Relaxed structures from a DFT study of (benzene)(1,3-cyclohexadiene)ruthenium adsorbed on amorphous Si2N2O with 1.7 NH2, 3.4 OH and 3.4 NH per nm²

They can include metastable forms and reference structures, such as a clean host or a free molecule. Learned potentials proposed many of the starting structures, and made any amorphous part.

A slab (C12H38N38O18RuSi35), relaxed in r2SCAN+rVV10 with the first 43 atoms held:
142
Lattice="10.922 0 0 0.0679 10.7905 0 0 0 33" pbc="T T F"
H 0.708 9.594 5
H 10.115 7.177 5.79
N 0.896 10.101 5.853
H 7.609 5.787 5.981
H 4.85 7.588 6.139
H 3.106 3.447 6.18
H 0.412 4.178 6.151
H 6.426 8.573 6.28
H 3.903 5.499 6.486
H 7.761 3.693 6.649
O 9.733 1.228 6.785
H 4.053 0.94 6.923
N 7.094 8.241 6.956
Si 10.594 10.637 6.956
N 2.712 3.195 7.079
Si 4.576 6.609 7.206
Si 7.427 6.565 7.23
Si 10.137 7.73 7.165
N 9.49 9.339 7.226
N 7.232 0.273 7.261
Si 1.631 9.395 7.302
H 3.095 9.39 7.338
N 7.762 3.068 7.436
Si 1.142 3.917 7.402
H 6.286 0.528 7.525
Si 8.35 1.5 7.583
N 0.922 7.84 7.628
Si 3.59 1.934 7.909
Si 7.85 9.495 7.861
N 6.018 6.035 8.082
N 8.939 6.819 8.06
N 0.775 10.541 8.269
N 3.588 7.161 8.469
O 0.424 2.97 8.571
N 1.164 5.246 8.554
Si 1.85 6.815 8.665
O 4.874 2.335 8.835
O 2.588 1.441 9.069
Si 8.107 3.356 9.133
N 8.503 1.684 9.304
N 9.365 4.446 9.44
Si 9.002 6.091 9.548
Si 0.161 4.258 9.594
Si 1.459 0.438 9.608
N 7.658 9.657 9.611
Si 6.164 5.469 9.731
N 6.687 3.829 9.955
Si 3.831 7.176 10.189
Si 7.766 0.537 10.257
Si 5.567 2.565 10.29
O 10.334 6.617 10.286
N 2.101 7.259 10.347
O 2.45 10.035 10.276
N 7.525 6.314 10.394
O 4.797 5.893 10.5
N 0.429 1.038 10.881
N 6.262 1.104 10.966
O 4.381 8.372 11.148
Si 1.812 8.781 11.078
N 0.14 9.109 11.098
O 4.592 3.357 11.297
N 0.427 4.019 11.314
Si 7.961 9.206 11.316
N 8.799 10.726 11.538
Si 10.432 7.634 11.558
Si 10.466 10.618 11.687
Si 0.832 2.417 11.856
Si 8.012 6.413 12.036
N 8.833 7.919 11.989
N 2.448 2.215 12.323
N 6.629 9.329 12.403
Si 5.917 0.175 12.453
Si 3.675 3.362 12.6
N 8.986 5.148 12.748
Si 10.745 5.058 12.706
N 0.376 6.719 12.693
N 2.308 8.672 12.733
Si 3.984 8.967 12.671
N 4.304 10.675 12.776
O 3.173 4.808 13.106
O 10.874 2.166 13.235
N 6.898 6.463 13.311
O 10.719 10.5 13.325
Si 3.235 1.125 13.432
O 6.604 1.008 13.691
Si 6.451 8.107 13.706
O 6.732 3.734 13.798
Si 1.367 7.654 13.782
N 4.361 2.416 13.886
Si 7.704 5.03 13.973
N 4.784 8.187 13.951
N 0.609 4.556 14.145
Si 0.316 0.93 14.236
Si 6.02 2.376 14.358
H 4.27 7.421 14.38
H 10.896 9.203 14.394
N 1.992 0.736 14.544
Si 2.239 4.998 14.465
H 0.293 3.712 14.595
N 2.337 6.662 14.786
O 0.433 8.472 14.844
H 8.241 8.61 14.94
O 7.284 8.58 15.039
H 2.206 0.14 15.34
H 3.334 3.351 15.428
H 9.514 1.058 15.643
N 8.185 5.081 15.588
H 3.192 9.065 15.637
O 10.475 1.046 15.658
O 2.819 4.127 15.71
H 2.367 6.942 15.763
H 8.945 5.668 15.893
N 6.374 2.287 16.027
H 8.098 4.247 16.15
H 4.911 5.869 16.314
H 6.201 1.4 16.481
H 5.309 10.049 16.507
H 6.036 3.03 16.625
C 3.265 9.426 16.655
H 6.715 7.403 17.081
C 4.448 10.045 17.176
C 4.912 6.239 17.334
H 1.336 8.658 17.378
H 3.972 1.34 17.553
C 2.251 9.182 17.63
H 3.035 5.286 17.847
C 5.947 7.092 17.776
C 4.249 0.436 18.118
C 3.84 5.918 18.2
Ru 4.05 8.159 18.161
H 5.22 0.646 18.576
C 2.624 9.581 18.952
C 5.962 7.569 19.12
C 3.2 0.14 19.198
H 2.431 0.924 19.219
C 3.832 6.428 19.521
H 6.755 8.226 19.453
H 1.976 9.236 19.755
C 4.909 7.232 19.989
H 3.663 0.136 20.188
H 2.995 6.22 20.175
H 4.885 7.634 20.993

A slab (C12H38N38O18RuSi35), relaxed in r2SCAN+rVV10 with the first 43 atoms held:
142
Lattice="10.922 0 0 0.0679 10.7905 0 0 0 33" pbc="T T F"
H 0.708 9.594 5
H 10.115 7.177 5.79
N 0.896 10.101 5.853
H 7.609 5.787 5.981
H 4.85 7.588 6.139
H 3.106 3.447 6.18
H 0.412 4.178 6.151
H 6.426 8.573 6.28
H 3.903 5.499 6.486
H 7.761 3.693 6.649
O 9.733 1.228 6.785
H 4.053 0.94 6.923
N 7.094 8.241 6.956
Si 10.594 10.637 6.956
N 2.712 3.195 7.079
Si 4.576 6.609 7.206
Si 7.427 6.565 7.23
Si 10.137 7.73 7.165
N 9.49 9.339 7.226
N 7.232 0.273 7.261
Si 1.631 9.395 7.302
H 3.095 9.39 7.338
N 7.762 3.068 7.436
Si 1.142 3.917 7.402
H 6.286 0.528 7.525
Si 8.35 1.5 7.583
N 0.922 7.84 7.628
Si 3.59 1.934 7.909
Si 7.85 9.495 7.861
N 6.018 6.035 8.082
N 8.939 6.819 8.06
N 0.775 10.541 8.269
N 3.588 7.161 8.469
O 0.424 2.97 8.571
N 1.164 5.246 8.554
Si 1.85 6.815 8.665
O 4.874 2.335 8.835
O 2.588 1.441 9.069
Si 8.107 3.356 9.133
N 8.503 1.684 9.304
N 9.365 4.446 9.44
Si 9.002 6.091 9.548
Si 0.161 4.258 9.594
Si 1.458 0.439 9.608
N 7.657 9.658 9.611
Si 6.164 5.468 9.731
N 6.686 3.829 9.955
Si 3.832 7.177 10.188
Si 7.765 0.538 10.259
Si 5.565 2.566 10.291
O 10.333 6.618 10.288
N 2.101 7.259 10.347
O 2.448 10.036 10.274
N 7.526 6.313 10.393
O 4.798 5.895 10.501
N 0.427 1.04 10.881
N 6.263 1.107 10.973
O 4.381 8.377 11.142
Si 1.81 8.782 11.075
N 0.139 9.11 11.099
O 4.59 3.362 11.295
N 0.43 4.023 11.313
Si 7.959 9.206 11.318
N 8.797 10.725 11.54
Si 10.43 7.635 11.559
Si 10.465 10.62 11.687
Si 0.831 2.42 11.854
Si 8.015 6.407 12.035
N 8.83 7.917 11.991
N 2.446 2.22 12.32
N 6.628 9.328 12.406
Si 5.916 0.176 12.46
Si 3.675 3.364 12.6
Si 10.752 5.059 12.709
N 0.375 6.723 12.696
N 2.309 8.675 12.729
Si 3.985 8.969 12.667
N 8.992 5.145 12.751
N 4.301 10.677 12.777
O 3.18 4.813 13.111
O 10.866 2.173 13.23
N 6.895 6.449 13.304
O 10.718 10.504 13.326
Si 3.232 1.129 13.432
O 6.595 1 13.709
Si 6.45 8.093 13.7
O 6.748 3.718 13.809
Si 1.369 7.661 13.778
N 4.36 2.417 13.881
N 4.785 8.177 13.939
Si 7.706 5.026 13.973
N 0.621 4.559 14.149
Si 0.309 0.938 14.233
Si 6.012 2.373 14.371
H 4.263 7.425 14.382
H 10.907 9.21 14.409
N 1.984 0.753 14.543
Si 2.251 5.007 14.47
H 0.308 3.713 14.596
N 2.344 6.674 14.784
O 0.451 8.48 14.852
H 8.242 8.601 14.932
O 7.287 8.551 15.036
H 2.201 0.172 15.35
H 3.331 3.371 15.478
H 9.506 1.049 15.644
N 8.177 5.096 15.594
H 3.155 9.092 15.639
O 10.468 1.056 15.656
O 2.834 4.165 15.733
H 2.321 6.954 15.759
H 8.938 5.695 15.878
N 6.335 2.304 16.047
H 5.537 9.926 15.982
H 8.153 4.245 16.137
H 6.063 1.459 16.536
H 5.034 6.006 16.465
H 6.069 3.105 16.604
C 3.44 9.594 16.555
C 4.774 10.067 16.739
C 4.967 6.426 17.463
H 7.012 7.138 17.483
H 2.901 5.825 17.75
H 1.65 9.182 17.661
C 2.609 9.693 17.719
H 1.928 0.942 18.022
C 6.097 7.042 18.052
Ru 4.376 8.483 18.091
C 5.027 10.545 18.068
C 3.754 6.326 18.191
H 6.073 10.716 18.325
H 4.087 1.706 18.362
C 2.537 0.182 18.532
C 3.971 0.681 18.748
C 5.979 7.633 19.33
C 3.655 6.897 19.483
H 2.116 10.786 19.491
H 6.816 8.181 19.744
H 4.205 0.732 19.814
H 2.709 6.869 20.009
C 4.76 7.557 20.064
H 4.677 8.014 21.041

A slab (C12H38N38O18RuSi35), relaxed in r2SCAN+rVV10 with the first 43 atoms held:
142
Lattice="10.922 0 0 0.0679 10.7905 0 0 0 33" pbc="T T F"
H 0.708 9.594 5
H 10.115 7.177 5.79
N 0.896 10.101 5.853
H 7.609 5.787 5.981
H 4.85 7.588 6.139
H 3.106 3.447 6.18
H 0.412 4.178 6.151
H 6.426 8.573 6.28
H 3.903 5.499 6.486
H 7.761 3.693 6.649
O 9.733 1.228 6.785
H 4.053 0.94 6.923
N 7.094 8.241 6.956
Si 10.594 10.637 6.956
N 2.712 3.195 7.079
Si 4.576 6.609 7.206
Si 7.427 6.565 7.23
Si 10.137 7.73 7.165
N 9.49 9.339 7.226
N 7.232 0.273 7.261
Si 1.631 9.395 7.302
H 3.095 9.39 7.338
N 7.762 3.068 7.436
Si 1.142 3.917 7.402
H 6.286 0.528 7.525
Si 8.35 1.5 7.583
N 0.922 7.84 7.628
Si 3.59 1.934 7.909
Si 7.85 9.495 7.861
N 6.018 6.035 8.082
N 8.939 6.819 8.06
N 0.775 10.541 8.269
N 3.588 7.161 8.469
O 0.424 2.97 8.571
N 1.164 5.246 8.554
Si 1.85 6.815 8.665
O 4.874 2.335 8.835
O 2.588 1.441 9.069
Si 8.107 3.356 9.133
N 8.503 1.684 9.304
N 9.365 4.446 9.44
Si 9.002 6.091 9.548
Si 0.161 4.258 9.594
Si 1.459 0.438 9.608
N 7.658 9.656 9.611
Si 6.164 5.468 9.731
N 6.687 3.829 9.955
Si 3.831 7.175 10.189
Si 7.766 0.537 10.257
Si 5.567 2.564 10.29
O 10.334 6.616 10.286
N 2.101 7.258 10.347
O 2.449 10.035 10.277
N 7.524 6.314 10.393
O 4.797 5.892 10.5
N 0.428 1.038 10.881
N 6.262 1.103 10.967
O 4.381 8.371 11.148
Si 1.811 8.78 11.078
N 0.14 9.108 11.098
O 4.592 3.357 11.297
N 0.426 4.017 11.314
Si 7.961 9.206 11.318
N 8.798 10.725 11.538
Si 10.431 7.633 11.558
Si 10.466 10.617 11.687
Si 0.831 2.416 11.856
Si 8.011 6.413 12.036
N 8.833 7.918 11.989
N 2.447 2.213 12.321
N 6.629 9.329 12.406
Si 5.917 0.174 12.454
Si 3.673 3.36 12.598
N 8.984 5.146 12.747
Si 10.743 5.057 12.705
N 0.375 6.718 12.693
N 2.308 8.67 12.733
Si 3.983 8.966 12.671
N 4.304 10.674 12.776
O 3.168 4.805 13.103
O 10.875 2.163 13.236
N 6.899 6.462 13.313
O 10.719 10.497 13.325
Si 3.234 1.123 13.431
O 6.602 1.008 13.693
Si 6.449 8.106 13.709
O 6.731 3.733 13.805
Si 1.366 7.651 13.782
N 4.36 2.415 13.885
Si 7.704 5.03 13.974
N 4.782 8.185 13.952
N 0.603 4.554 14.145
Si 0.317 0.926 14.236
Si 6.016 2.374 14.36
H 4.269 7.417 14.377
H 10.897 9.201 14.393
N 1.993 0.731 14.543
Si 2.234 4.993 14.462
H 0.288 3.709 14.592
N 2.334 6.657 14.785
O 0.434 8.471 14.844
O 7.277 8.576 15.045
H 8.235 8.592 14.957
H 2.208 0.133 15.337
H 3.33 3.343 15.418
H 9.514 1.048 15.644
N 8.188 5.081 15.588
O 10.476 1.043 15.659
O 2.811 4.114 15.703
H 3.193 9.058 15.653
H 2.37 6.937 15.762
H 8.956 5.662 15.888
N 6.363 2.281 16.031
H 8.099 4.248 16.151
H 4.865 5.832 16.302
H 6.187 1.393 16.483
H 5.316 10.004 16.545
H 6.027 3.025 16.629
C 3.264 9.404 16.675
H 6.685 7.34 17.086
C 4.452 10.003 17.21
C 4.87 6.191 17.326
H 1.323 8.649 17.381
H 3.989 1.296 17.603
C 2.243 9.161 17.642
H 2.986 5.247 17.829
C 5.912 7.031 17.777
C 4.26 0.386 18.161
C 3.795 5.869 18.189
Ru 4.028 8.111 18.171
H 5.231 0.586 18.623
C 2.614 9.541 18.971
C 5.932 7.492 19.126
C 3.205 0.089 19.235
H 2.445 0.881 19.266
C 3.791 6.368 19.514
H 6.73 8.138 19.466
H 1.958 9.194 19.767
C 4.874 7.157 19.991
H 3.666 0.065 20.226
H 2.952 6.16 20.166
H 4.853 7.548 20.999

A slab (C12H38N38O18RuSi35), relaxed in r2SCAN+rVV10 with the first 43 atoms held:
142
Lattice="10.922 0 0 0.0679 10.7905 0 0 0 33" pbc="T T F"
H 0.708 9.594 5
H 10.115 7.177 5.79
N 0.896 10.101 5.853
H 7.609 5.787 5.981
H 4.85 7.588 6.139
H 3.106 3.447 6.18
H 0.412 4.178 6.151
H 6.426 8.573 6.28
H 3.903 5.499 6.486
H 7.761 3.693 6.649
O 9.733 1.228 6.785
H 4.053 0.94 6.923
N 7.094 8.241 6.956
Si 10.594 10.637 6.956
N 2.712 3.195 7.079
Si 4.576 6.609 7.206
Si 7.427 6.565 7.23
Si 10.137 7.73 7.165
N 9.49 9.339 7.226
N 7.232 0.273 7.261
Si 1.631 9.395 7.302
H 3.095 9.39 7.338
N 7.762 3.068 7.436
Si 1.142 3.917 7.402
H 6.286 0.528 7.525
Si 8.35 1.5 7.583
N 0.922 7.84 7.628
Si 3.59 1.934 7.909
Si 7.85 9.495 7.861
N 6.018 6.035 8.082
N 8.939 6.819 8.06
N 0.775 10.541 8.269
N 3.588 7.161 8.469
O 0.424 2.97 8.571
N 1.164 5.246 8.554
Si 1.85 6.815 8.665
O 4.874 2.335 8.835
O 2.588 1.441 9.069
Si 8.107 3.356 9.133
N 8.503 1.684 9.304
N 9.365 4.446 9.44
Si 9.002 6.091 9.548
Si 0.161 4.258 9.594
Si 1.457 0.442 9.607
N 7.65 9.661 9.615
Si 6.164 5.469 9.731
N 6.687 3.83 9.955
Si 3.835 7.18 10.186
Si 7.764 0.54 10.259
Si 5.567 2.566 10.29
O 10.339 6.606 10.286
N 2.103 7.258 10.346
O 2.452 10.04 10.27
N 7.523 6.314 10.392
O 4.799 5.897 10.502
N 0.425 1.041 10.879
N 6.268 1.112 10.982
O 4.389 8.383 11.133
Si 1.805 8.785 11.062
N 0.135 9.11 11.059
O 4.586 3.365 11.286
N 0.425 4.018 11.319
Si 7.957 9.214 11.328
Si 10.429 7.642 11.543
N 8.796 10.732 11.54
Si 10.465 10.612 11.675
Si 0.827 2.414 11.864
Si 8.011 6.425 12.033
N 8.833 7.923 11.971
N 2.446 2.222 12.319
N 6.641 9.334 12.439
Si 5.929 0.183 12.473
Si 3.671 3.37 12.589
Si 10.749 5.074 12.699
N 8.992 5.155 12.731
N 0.367 6.743 12.697
N 2.304 8.686 12.714
Si 3.98 8.977 12.652
N 4.313 10.682 12.77
O 3.175 4.82 13.092
O 10.896 2.141 13.26
N 6.91 6.47 13.32
O 10.734 10.459 13.3
Si 3.24 1.129 13.416
O 6.59 1.017 13.729
Si 6.434 8.101 13.731
O 6.741 3.745 13.795
Si 1.372 7.676 13.77
N 4.357 2.427 13.873
N 4.756 8.179 13.93
Si 7.726 5.034 13.961
N 0.611 4.568 14.142
Si 0.331 0.869 14.226
Si 6.008 2.403 14.364
Si 2.245 5.011 14.45
H 4.213 7.44 14.372
N 2.013 0.691 14.525
H 0.32 3.692 14.545
H 10.769 9.072 14.546
N 2.355 6.678 14.77
O 0.504 8.465 14.909
O 7.262 8.537 15.077
H 2.236 0.005 15.24
H 3.344 3.38 15.444
H 9.534 0.848 15.633
N 8.256 5.063 15.566
O 10.491 0.952 15.653
O 2.828 4.16 15.709
H 2.225 6.928 15.744
H 9.074 5.608 15.8
H 5.151 10.018 15.771
H 6.717 8.626 15.871
N 6.311 2.384 16.046
H 8.217 4.204 16.096
H 5.297 6.048 16.168
H 2.905 9.004 16.195
H 5.986 1.582 16.569
H 6.075 3.224 16.558
C 4.701 10.025 16.759
C 3.389 9.512 17.028
C 5.309 6.352 17.209
H 7.393 6.936 17.19
H 1.887 0.284 17.458
H 3.22 5.908 17.515
C 6.494 6.876 17.787
C 5.41 10.434 17.928
H 6.457 10.723 17.897
C 4.125 6.282 17.974
C 2.448 10.236 17.971
Ru 4.881 8.387 18.124
H 1.647 9.551 18.258
C 4.661 10.277 19.138
C 6.507 7.241 19.156
C 3.216 10.728 19.203
H 3.106 1.032 19.279
C 4.113 6.694 19.329
H 7.409 7.638 19.603
H 3.201 6.651 19.908
C 5.316 7.172 19.911
H 2.762 10.341 20.119
H 5.222 10.392 20.064
H 5.31 7.529 20.933
